Relaxed point defects in AgGe2Te3 (P-3m1)

Each is one defect in a periodic cell, named by the atoms that it adds and removes. Nearby atoms may have rearranged, and its site needn't be the most stable one. Unless it was free, the lattice is the bulk crystal's, which may come from another functional.

One Ge vacancy (Ag9Ge17Te27), relaxed in r2SCAN+rVV10:
53
Lattice="12.4263 0 0 -6.2132 10.7615 0 24.8526 14.3487 10.1718" pbc="T T T"
Ag 2.072 3.588 0.038
Ag 10.355 3.588 0.038
Ag 0 7.168 0.028
Ag -2.077 10.765 0.028
Ag 2.077 10.765 0.028
Ag 6.213 10.761 0.038
Ag 6.213 3.571 0.063
Ag 4.128 7.182 0.063
Ag 8.298 7.182 0.063
Te 6.213 5.979 1.609
Te 12.426 9.566 1.729
Te 6.213 13.153 1.74
Te 10.378 5.961 1.754
Te 14.475 5.961 1.754
Te 4.146 9.594 1.754
Te 8.28 9.594 1.754
Te 2.097 13.142 1.754
Te 10.329 13.142 1.754
Ge 10.345 8.364 3.366
Ge 14.508 8.364 3.366
Ge 8.278 11.961 3.399
Ge 12.426 11.97 3.366
Ge 16.575 11.961 3.399
Ge 6.213 15.537 3.399
Ge 18.639 8.477 3.479
Ge 10.263 15.491 3.479
Ge 14.59 15.491 3.479
Te 14.504 10.766 5.108
Te 18.639 10.764 5.125
Te 22.775 10.766 5.108
Te 16.571 14.347 5.125
Te 20.708 14.347 5.125
Te 12.426 14.351 5.092
Te 10.357 17.935 5.092
Te 14.496 17.935 5.092
Te 18.639 17.928 5.108
Ge 24.853 16.74 6.82
Ge 22.751 13.114 6.895
Ge 26.954 13.114 6.895
Ge 16.617 16.733 6.895
Ge 20.662 16.733 6.895
Ge 18.639 20.327 6.871
Ge 14.516 20.373 6.895
Ge 22.763 20.373 6.895
Te 24.853 11.981 8.455
Te 22.788 15.548 8.488
Te 26.917 15.548 8.488
Te 31.066 15.629 8.547
Te 16.548 19.12 8.455
Te 20.731 19.12 8.455
Te 24.853 19.124 8.488
Te 22.709 22.677 8.547
Te 26.997 22.677 8.547
